Relaxed crystal structures

Ca6N3HCl2 (P-3m1), relaxed in r2SCAN+rVV10:
{"group": "P-3m1", "cell": {"a": 3.608, "c": 18.853}, "sites": [["Ca", "2c", 0, 0, 0.283], ["Ca", "2d", "1/3", "2/3", 0.0651], ["Ca", "2d", "1/3", "2/3", 0.5868], ["N", "1a", 0, 0, 0], ["N", "2d", "1/3", "2/3", 0.348], ["H", "1b", 0, 0, 0.5], ["Cl", "2d", "1/3", "2/3", 0.826]]}

Sr2Ca2NF5 (Immm), relaxed in r2SCAN+rVV10:
{"group": "Immm", "cell": {"a": 3.609, "b": 6.616, "c": 13.585}, "sites": [["Ca", "4g", 0, 0.2555, 0], ["Sr", "4i", 0, 0, 0.3081], ["N", "2c", 0.5, 0.5, 0], ["F", "2b", 0, 0.5, 0.5], ["F", "8l", 0, 0.252, 0.1696]]}

Ca2(Se2O5)(SeO3) (P-1), relaxed in r2SCAN+rVV10:
{"group": "P-1", "cell": {"a": 5.492, "b": 8.098, "c": 8.67, "alpha": 92.22, "beta": 96.17, "gamma": 96.9}, "sites": [["Ca", "2i", 0.21, 0.3408, 0.04], ["Ca", "2i", 0.2576, 0.5433, 0.6519], ["Se", "2i", 0.2277, 0.1716, 0.4225], ["Se", "2i", 0.2737, 0.9445, 0.8186], ["Se", "2i", 0.3223, 0.696, 0.2379], ["O", "2i", 0.0073, 0.0165, 0.3098], ["O", "2i", 0.049, 0.3111, 0.4798], ["O", "2i", 0.0468, 0.5763, 0.1795], ["O", "2i", 0.1832, 0.7508, 0.869], ["O", "2i", 0.2486, 0.0705, 0.968], ["O", "2i", 0.3703, 0.2648, 0.2816], ["O", "2i", 0.4124, 0.6321, 0.4162], ["O", "2i", 0.4913, 0.415, 0.8607]]}
